Relaxed structures from a DFT study of the etch step *MoOF2 + *F → MoOF3(g) (the Mo is an adatom, and takes F from the terrace) on Mo(110) with 8.0 F per nm² on its terrace

They can include metastable forms and reference structures, such as a clean host or a free molecule. Learned potentials proposed many of the starting structures, and made any amorphous part.

A slab (F11Mo65O), relaxed in r2SCAN+rVV10 with the first 32 atoms held:
77
Lattice="10.8912 0 0 -3.6304 10.2683 0 0 0 22.5" pbc="T T F"
Mo 0.908 1.284 6
Mo 3.63 1.284 6
Mo 6.353 1.284 6
Mo 9.076 1.284 6
Mo 0 3.851 6
Mo 2.723 3.851 6
Mo 5.446 3.851 6
Mo 8.168 3.851 6
Mo -0.908 6.418 6
Mo 1.815 6.418 6
Mo 4.538 6.418 6
Mo 7.261 6.418 6
Mo -1.815 8.985 6
Mo 0.908 8.985 6
Mo 3.63 8.985 6
Mo 6.353 8.985 6
Mo 0 0 8.223
Mo 2.723 0 8.223
Mo 5.446 0 8.223
Mo 8.168 0 8.223
Mo -0.908 2.567 8.223
Mo 1.815 2.567 8.223
Mo 4.538 2.567 8.223
Mo 7.261 2.567 8.223
Mo -1.815 5.134 8.223
Mo 0.908 5.134 8.223
Mo 3.63 5.134 8.223
Mo 6.353 5.134 8.223
Mo -2.723 7.701 8.223
Mo 0 7.701 8.223
Mo 2.723 7.701 8.223
Mo 5.446 7.701 8.223
Mo 9.07 1.296 10.45
Mo 2.709 3.823 10.356
Mo 5.451 3.837 10.436
Mo 8.178 3.846 10.446
Mo 4.557 6.44 10.446
Mo 7.261 6.422 10.42
Mo 6.374 8.986 10.411
Mo 0.9 1.279 10.502
Mo 3.625 1.283 10.473
Mo 6.354 1.279 10.471
Mo -0.006 3.85 10.471
Mo -0.903 6.414 10.495
Mo 1.815 6.419 10.488
Mo -1.799 8.963 10.493
Mo 0.949 8.96 10.452
Mo 3.65 8.982 10.493
Mo 3.606 5.04 12.52
Mo 5.458 0.017 12.594
Mo 10.794 0.022 12.639
Mo 1.849 2.59 12.618
Mo 4.516 2.568 12.601
Mo 7.276 2.58 12.647
Mo 1.003 5.005 12.58
Mo 6.405 5.095 12.643
Mo -1.824 5.228 12.582
Mo 5.529 7.62 12.626
Mo 8.167 7.696 12.617
Mo 4.664 10.173 12.575
Mo 9.894 2.485 12.697
Mo -0.711 10.094 12.656
Mo 0.125 7.774 12.753
Mo 2.787 7.593 12.872
F 3.039 1.61 14.048
F -0.54 4.324 14.006
F -2.411 9.406 14.04
F 0.418 1.701 14.057
F 5.787 1.757 14.052
F -1.415 6.875 14.076
F 3.157 9.636 14.052
F 8.523 2.412 14.298
F 1.334 7.46 14.406
O 4.289 7.493 14.374
Mo 4.666 5.703 14.612
F 6.465 4.784 14.774
F 4.157 4.61 16.051

A slab (F11Mo65O), relaxed in r2SCAN+rVV10 with the first 32 atoms held:
77
Lattice="10.8912 0 0 -3.6304 10.2683 0 0 0 22.5" pbc="T T F"
Mo 0.908 1.284 6
Mo 3.63 1.284 6
Mo 6.353 1.284 6
Mo 9.076 1.284 6
Mo 0 3.851 6
Mo 2.723 3.851 6
Mo 5.446 3.851 6
Mo 8.168 3.851 6
Mo -0.908 6.418 6
Mo 1.815 6.418 6
Mo 4.538 6.418 6
Mo 7.261 6.418 6
Mo -1.815 8.985 6
Mo 0.908 8.985 6
Mo 3.63 8.985 6
Mo 6.353 8.985 6
Mo 0 0 8.223
Mo 2.723 0 8.223
Mo 5.446 0 8.223
Mo 8.168 0 8.223
Mo -0.908 2.567 8.223
Mo 1.815 2.567 8.223
Mo 4.538 2.567 8.223
Mo 7.261 2.567 8.223
Mo -1.815 5.134 8.223
Mo 0.908 5.134 8.223
Mo 3.63 5.134 8.223
Mo 6.353 5.134 8.223
Mo -2.723 7.701 8.223
Mo 0 7.701 8.223
Mo 2.723 7.701 8.223
Mo 5.446 7.701 8.223
Mo 3.622 1.288 10.421
Mo 2.717 3.822 10.405
Mo 8.145 3.87 10.442
Mo 1.794 6.432 10.441
Mo 7.279 6.426 10.427
Mo 4.56 6.455 10.403
Mo 0.91 8.996 10.441
Mo 6.331 9.003 10.45
Mo 0.892 1.284 10.51
Mo 6.33 1.303 10.495
Mo 9.077 1.296 10.464
Mo -0.004 3.859 10.47
Mo 5.419 3.859 10.468
Mo -0.914 6.425 10.485
Mo -1.817 8.991 10.487
Mo 3.597 9 10.487
Mo 3.523 5.218 12.543
Mo 2.767 0.014 12.603
Mo 1.824 2.601 12.598
Mo 7.27 2.579 12.627
Mo 0.895 5.12 12.62
Mo 9.069 5.112 12.611
Mo 0.023 7.708 12.647
Mo 2.676 7.723 12.629
Mo 5.436 7.693 12.563
Mo 7.163 10.229 12.629
Mo 8.153 0.038 12.66
Mo 5.267 0.106 12.658
Mo 4.441 2.557 12.725
Mo 9.782 2.689 12.669
Mo 6.301 5.227 12.675
Mo 7.961 7.767 12.662
O 5.995 3.555 13.912
F 1.475 0.892 13.996
F -1.335 8.583 14.018
F 4.242 8.584 14.046
F 6.832 0.837 14.092
F 9.696 0.952 14.133
F 0.553 3.417 14.073
F 7.939 6.016 14.127
F -0.281 6.066 14.079
F 1.523 8.625 14.149
Mo 4.517 4.802 14.632
F 3.827 2.89 14.812
F 4.131 6.165 15.835

A slab (F11Mo65O), relaxed in r2SCAN+rVV10 with the first 32 atoms held:
77
Lattice="10.8912 0 0 -3.6304 10.2683 0 0 0 22.5" pbc="T T F"
Mo 0.908 1.284 6
Mo 3.63 1.284 6
Mo 6.353 1.284 6
Mo 9.076 1.284 6
Mo 0 3.851 6
Mo 2.723 3.851 6
Mo 5.446 3.851 6
Mo 8.168 3.851 6
Mo -0.908 6.418 6
Mo 1.815 6.418 6
Mo 4.538 6.418 6
Mo 7.261 6.418 6
Mo -1.815 8.985 6
Mo 0.908 8.985 6
Mo 3.63 8.985 6
Mo 6.353 8.985 6
Mo 0 0 8.223
Mo 2.723 0 8.223
Mo 5.446 0 8.223
Mo 8.168 0 8.223
Mo -0.908 2.567 8.223
Mo 1.815 2.567 8.223
Mo 4.538 2.567 8.223
Mo 7.261 2.567 8.223
Mo -1.815 5.134 8.223
Mo 0.908 5.134 8.223
Mo 3.63 5.134 8.223
Mo 6.353 5.134 8.223
Mo -2.723 7.701 8.223
Mo 0 7.701 8.223
Mo 2.723 7.701 8.223
Mo 5.446 7.701 8.223
Mo 3.61 1.281 10.411
Mo 2.723 3.847 10.42
Mo 5.426 3.829 10.445
Mo 1.804 6.422 10.447
Mo 4.533 6.431 10.436
Mo 7.274 6.446 10.356
Mo 0.893 1.305 10.493
Mo 6.334 1.286 10.493
Mo 9.034 1.309 10.451
Mo 8.169 3.849 10.488
Mo -0.006 3.854 10.496
Mo -0.902 6.419 10.471
Mo -1.807 8.989 10.502
Mo 0.912 8.973 10.45
Mo 3.629 8.989 10.472
Mo 6.359 8.986 10.473
Mo 6.379 5.229 12.518
Mo 5.32 0.096 12.576
Mo 1.816 2.573 12.616
Mo 4.455 2.649 12.624
Mo 0.916 5.037 12.582
Mo 3.578 5.174 12.644
Mo 8.979 5.264 12.581
Mo 2.707 7.69 12.647
Mo 5.468 7.704 12.602
Mo 8.135 7.675 12.621
Mo -0.809 10.245 12.641
Mo 4.526 10.253 12.593
Mo 10.695 0.175 12.657
Mo 0.089 7.784 12.699
Mo 9.859 2.493 12.754
Mo 7.193 2.672 12.872
F 1.501 0.861 14.039
F -0.368 5.942 14.007
F 6.946 8.658 14.049
F 6.829 0.637 14.051
F 0.506 3.392 14.076
F 4.196 8.511 14.054
F -1.326 8.567 14.059
F 1.458 7.856 14.298
O 5.691 2.777 14.375
F 8.649 2.813 14.404
Mo 5.315 4.567 14.611
F 3.514 5.48 14.777
F 5.826 5.67 16.042

A slab (F8Mo64), relaxed in r2SCAN+rVV10 with the first 32 atoms held:
72
Lattice="10.8912 0 0 -3.6304 10.2683 0 0 0 22.5" pbc="T T F"
Mo 0.908 1.284 6
Mo 3.63 1.284 6
Mo 6.353 1.284 6
Mo 9.076 1.284 6
Mo 0 3.851 6
Mo 2.723 3.851 6
Mo 5.446 3.851 6
Mo 8.168 3.851 6
Mo -0.908 6.418 6
Mo 1.815 6.418 6
Mo 4.538 6.418 6
Mo 7.261 6.418 6
Mo -1.815 8.985 6
Mo 0.908 8.985 6
Mo 3.63 8.985 6
Mo 6.353 8.985 6
Mo 0 0 8.223
Mo 2.723 0 8.223
Mo 5.446 0 8.223
Mo 8.168 0 8.223
Mo -0.908 2.567 8.223
Mo 1.815 2.567 8.223
Mo 4.538 2.567 8.223
Mo 7.261 2.567 8.223
Mo -1.815 5.134 8.223
Mo 0.908 5.134 8.223
Mo 3.63 5.134 8.223
Mo 6.353 5.134 8.223
Mo -2.723 7.701 8.223
Mo 0 7.701 8.223
Mo 2.723 7.701 8.223
Mo 5.446 7.701 8.223
Mo 3.615 1.293 10.413
Mo 6.354 1.273 10.448
Mo 9.064 1.296 10.404
Mo 5.442 3.847 10.416
Mo 2.723 3.853 10.426
Mo 8.166 3.859 10.444
Mo 1.792 6.428 10.449
Mo 4.526 6.423 10.434
Mo 7.241 6.431 10.427
Mo 0.902 1.295 10.491
Mo 0.005 3.859 10.481
Mo -0.909 6.421 10.468
Mo -1.818 8.987 10.501
Mo 0.929 8.963 10.491
Mo 3.635 8.965 10.521
Mo 6.341 8.995 10.508
Mo 4.529 2.569 12.545
Mo 7.288 2.64 12.542
Mo 3.605 5.121 12.513
Mo 8.168 0.117 12.626
Mo 10.69 0.144 12.637
Mo 5.357 0.16 12.603
Mo 1.859 2.577 12.64
Mo 9.885 2.583 12.616
Mo 0.913 5.027 12.593
Mo 6.329 5.156 12.555
Mo 8.955 5.249 12.603
Mo 2.732 7.542 12.746
Mo 5.437 7.571 12.711
Mo 8.133 7.692 12.651
Mo 0.031 7.751 12.698
Mo -0.805 10.217 12.656
F 1.493 0.85 14.029
F -0.403 5.872 14.03
F 0.472 3.334 14.078
F -1.327 8.555 14.107
F 6.883 8.629 14.073
F 3.103 9.959 14.108
F 4.161 7.641 14.325
F 1.389 7.806 14.291

A slab (F11Mo65O), relaxed in r2SCAN+rVV10 with the first 32 atoms held:
77
Lattice="10.8912 0 0 -3.6304 10.2683 0 0 0 22.5" pbc="T T F"
Mo 0.908 1.284 6
Mo 3.63 1.284 6
Mo 6.353 1.284 6
Mo 9.076 1.284 6
Mo 0 3.851 6
Mo 2.723 3.851 6
Mo 5.446 3.851 6
Mo 8.168 3.851 6
Mo -0.908 6.418 6
Mo 1.815 6.418 6
Mo 4.538 6.418 6
Mo 7.261 6.418 6
Mo -1.815 8.985 6
Mo 0.908 8.985 6
Mo 3.63 8.985 6
Mo 6.353 8.985 6
Mo 0 0 8.223
Mo 2.723 0 8.223
Mo 5.446 0 8.223
Mo 8.168 0 8.223
Mo -0.908 2.567 8.223
Mo 1.815 2.567 8.223
Mo 4.538 2.567 8.223
Mo 7.261 2.567 8.223
Mo -1.815 5.134 8.223
Mo 0.908 5.134 8.223
Mo 3.63 5.134 8.223
Mo 6.353 5.134 8.223
Mo -2.723 7.701 8.223
Mo 0 7.701 8.223
Mo 2.723 7.701 8.223
Mo 5.446 7.701 8.223
Mo 2.719 3.831 10.382
Mo 8.174 3.843 10.434
Mo 0.015 3.855 10.416
Mo 5.455 3.852 10.423
Mo 4.552 6.428 10.437
Mo -1.809 8.98 10.431
Mo 3.619 8.985 10.419
Mo 0.917 1.284 10.492
Mo 3.641 1.279 10.512
Mo 6.366 1.275 10.489
Mo 9.093 1.28 10.502
Mo -0.905 6.415 10.466
Mo 1.824 6.408 10.484
Mo 7.287 6.421 10.458
Mo 0.931 8.966 10.515
Mo 6.382 9.003 10.451
Mo 5.4 7.733 12.494
Mo 4.534 2.594 12.632
Mo 7.235 2.573 12.612
Mo 1.784 2.672 12.616
Mo -1.67 5.046 12.579
Mo 1.082 5.076 12.616
Mo 3.716 5.067 12.579
Mo -0.086 7.702 12.619
Mo -0.935 10.154 12.628
Mo -0.939 2.66 12.651
Mo 6.452 5.016 12.675
Mo 8.163 7.615 12.697
Mo -3.468 10.099 12.661
Mo 2.028 10.12 12.691
Mo 4.542 10.2 12.668
Mo 2.832 7.74 12.814
O 6.56 6.815 13.878
F 0.356 1.689 14.014
F 3.045 1.683 13.988
F 8.534 1.719 14.026
F 1.139 6.739 14.036
F 5.766 1.686 14.074
F 0.404 9.442 14.102
F -1.666 6.511 14.179
F 5.941 9.648 14.164
Mo 4.801 5.969 14.603
F 6.228 4.536 14.815
F 3.547 7.575 14.84
F 3.791 5.178 15.962

A slab (F11Mo65O), relaxed in r2SCAN+rVV10 with the first 32 atoms held:
77
Lattice="10.8912 0 0 -3.6304 10.2683 0 0 0 22.5" pbc="T T F"
Mo 0.908 1.284 6
Mo 3.63 1.284 6
Mo 6.353 1.284 6
Mo 9.076 1.284 6
Mo 0 3.851 6
Mo 2.723 3.851 6
Mo 5.446 3.851 6
Mo 8.168 3.851 6
Mo -0.908 6.418 6
Mo 1.815 6.418 6
Mo 4.538 6.418 6
Mo 7.261 6.418 6
Mo -1.815 8.985 6
Mo 0.908 8.985 6
Mo 3.63 8.985 6
Mo 6.353 8.985 6
Mo 0 0 8.223
Mo 2.723 0 8.223
Mo 5.446 0 8.223
Mo 8.168 0 8.223
Mo -0.908 2.567 8.223
Mo 1.815 2.567 8.223
Mo 4.538 2.567 8.223
Mo 7.261 2.567 8.223
Mo -1.815 5.134 8.223
Mo 0.908 5.134 8.223
Mo 3.63 5.134 8.223
Mo 6.353 5.134 8.223
Mo -2.723 7.701 8.223
Mo 0 7.701 8.223
Mo 2.723 7.701 8.223
Mo 5.446 7.701 8.223
Mo 0.911 1.273 10.415
Mo 3.625 1.285 10.414
Mo 6.358 1.286 10.441
Mo 9.073 1.278 10.441
Mo 5.464 3.859 10.426
Mo -0.871 6.393 10.433
Mo 1.848 6.415 10.445
Mo 4.553 6.431 10.392
Mo 0.029 3.83 10.512
Mo 8.185 3.837 10.502
Mo 2.726 3.852 10.481
Mo 7.278 6.399 10.497
Mo -1.8 8.966 10.486
Mo 0.917 8.997 10.464
Mo 3.63 8.987 10.457
Mo 6.358 8.984 10.499
Mo 5.386 0 12.602
Mo 1.85 2.367 12.63
Mo 10.039 2.361 12.645
Mo -1.723 5.136 12.638
Mo 3.711 5.141 12.592
Mo 6.326 5.134 12.618
Mo 0.129 7.603 12.611
Mo 5.456 7.619 12.617
Mo 2.862 7.699 12.562
Mo -0.913 10.266 12.604
Mo 7.232 10.259 12.615
Mo 8.181 0.06 12.672
Mo 4.604 2.559 12.652
Mo 7.22 2.568 12.656
Mo -2.517 7.55 12.654
Mo 0.934 5.291 12.752
F -0.491 4.112 14.033
F 7.65 4.287 14.034
F -2.401 9.349 14.039
F 5.803 9.316 14.035
F 3.054 9.407 14.044
O 2.411 4.831 14.127
F 6.761 6.835 14.069
F 0.296 9.318 14.054
F 8.374 1.678 14.182
F 1.664 2.46 14.714
Mo 3.509 3.319 14.803
F 4.758 4.458 15.603
F 3.922 1.82 15.839

A slab (F11Mo65O), relaxed in r2SCAN+rVV10 with the first 32 atoms held:
77
Lattice="10.8912 0 0 -3.6304 10.2683 0 0 0 22.5" pbc="T T F"
Mo 0.908 1.284 6
Mo 3.63 1.284 6
Mo 6.353 1.284 6
Mo 9.076 1.284 6
Mo 0 3.851 6
Mo 2.723 3.851 6
Mo 5.446 3.851 6
Mo 8.168 3.851 6
Mo -0.908 6.418 6
Mo 1.815 6.418 6
Mo 4.538 6.418 6
Mo 7.261 6.418 6
Mo -1.815 8.985 6
Mo 0.908 8.985 6
Mo 3.63 8.985 6
Mo 6.353 8.985 6
Mo 0 0 8.223
Mo 2.723 0 8.223
Mo 5.446 0 8.223
Mo 8.168 0 8.223
Mo -0.908 2.567 8.223
Mo 1.815 2.567 8.223
Mo 4.538 2.567 8.223
Mo 7.261 2.567 8.223
Mo -1.815 5.134 8.223
Mo 0.908 5.134 8.223
Mo 3.63 5.134 8.223
Mo 6.353 5.134 8.223
Mo -2.723 7.701 8.223
Mo 0 7.701 8.223
Mo 2.723 7.701 8.223
Mo 5.446 7.701 8.223
Mo 2.718 3.827 10.383
Mo 0.009 3.855 10.446
Mo 5.463 3.854 10.433
Mo 4.553 6.429 10.433
Mo -1.794 8.979 10.425
Mo 3.623 8.975 10.412
Mo 6.378 8.999 10.416
Mo 0.906 1.283 10.475
Mo 3.651 1.276 10.512
Mo 6.363 1.29 10.493
Mo 9.076 1.282 10.455
Mo 8.178 3.85 10.451
Mo -0.9 6.414 10.511
Mo 1.833 6.404 10.506
Mo 7.284 6.429 10.454
Mo 0.941 8.975 10.495
Mo 5.402 7.804 12.505
Mo 7.261 2.548 12.63
Mo 1.837 2.612 12.583
Mo 4.54 2.615 12.64
Mo -1.769 5.052 12.597
Mo 3.697 5.075 12.567
Mo -0.081 7.68 12.646
Mo -3.457 10.189 12.574
Mo 4.594 10.217 12.588
Mo 9.929 2.553 12.669
Mo 1.088 5.012 12.653
Mo 6.456 5.035 12.69
Mo 8.114 7.723 12.674
Mo -0.888 10.146 12.654
Mo 1.998 10.087 12.695
Mo 2.796 7.743 12.843
O 6.551 6.844 13.883
F 0.341 1.609 14.031
F 3.074 1.686 13.998
F 8.497 1.635 14.102
F 5.788 1.7 14.054
F -0.557 4.242 14.118
F 1.131 6.717 14.054
F -1.546 6.775 14.088
F 0.47 9.581 14.174
Mo 4.777 6.014 14.594
F 6.214 4.583 14.814
F 3.439 7.547 14.87
F 3.796 5.203 15.964
